Relaxed point defects in Ga9K7S16 (P1)

Each is one defect in a periodic cell, named by the atoms that it adds and removes. Nearby atoms may have rearranged, and its site needn't be the most stable one. Unless it was free, the lattice is the bulk crystal's, which may come from another functional.

One Ga vacancy (Ga17K14S32, net moment 1 μB), relaxed in r2SCAN+rVV10:
63
Lattice="10.3555 0.0007 0.0512 20.7477 10.3832 0.1563 -12.9917 0.0061 14.4138" pbc="T T T"
S 9.703 1.996 1.2
S 12.279 4.57 1.244
S 14.885 7.207 1.18
S 27.874 9.805 1.361
K 4.561 1.932 1.779
K 17.575 4.478 1.861
K 20.126 7.138 1.867
K 22.683 9.779 1.93
Ga 8.452 0.685 2.597
Ga 11.003 3.24 2.613
Ga 13.636 5.878 2.565
Ga 16.196 8.434 2.598
S 14.933 4.487 3.796
S 17.574 7.118 3.82
S 12.266 7.158 3.84
S 7.112 1.934 3.935
S 1.988 1.956 3.86
S 9.746 4.572 3.949
S 25.27 9.802 3.92
S 20.107 9.713 4.003
Ga 16.205 5.84 5.12
Ga 13.631 8.424 5.15
Ga 0.654 0.655 5.176
Ga 8.43 3.246 5.241
K 4.538 1.936 5.797
K 9.735 7.121 5.848
K 12.399 4.612 5.854
K 17.427 9.633 5.905
S 7.107 4.567 6.477
S 14.923 7.122 6.509
S 22.711 9.709 6.587
S -0.603 1.937 6.672
S -4.639 0.575 8.309
S 3.418 3.331 8.327
S 11.151 6.006 8.415
S 18.771 8.326 8.428
Ga -0.059 1.393 9.129
K 6.004 5.719 9.086
K 13.555 8.546 9.087
Ga 2.058 4.597 9.602
Ga 17.493 9.672 9.705
Ga 4.556 1.966 9.764
Ga 9.756 7.161 9.817
S -1.839 0.75 10.683
S 0.578 3.169 10.699
S -7.106 0.606 10.991
S 3.246 5.899 11.013
S 5.912 3.191 11.118
S 8.512 5.793 11.14
S 11.106 8.448 11.128
S 16.174 8.471 11.088
Ga 1.928 1.972 12.208
Ga 4.518 4.522 12.293
Ga 7.179 7.18 12.318
Ga 9.736 9.764 12.294
K -4.513 0.617 13.004
K -1.906 3.234 12.955
K 0.704 5.822 13.049
K 13.697 8.395 13.118
S -9.877 0.824 13.494
S 3.023 3.385 13.625
S 5.802 5.886 13.646
S 8.3 8.661 13.679
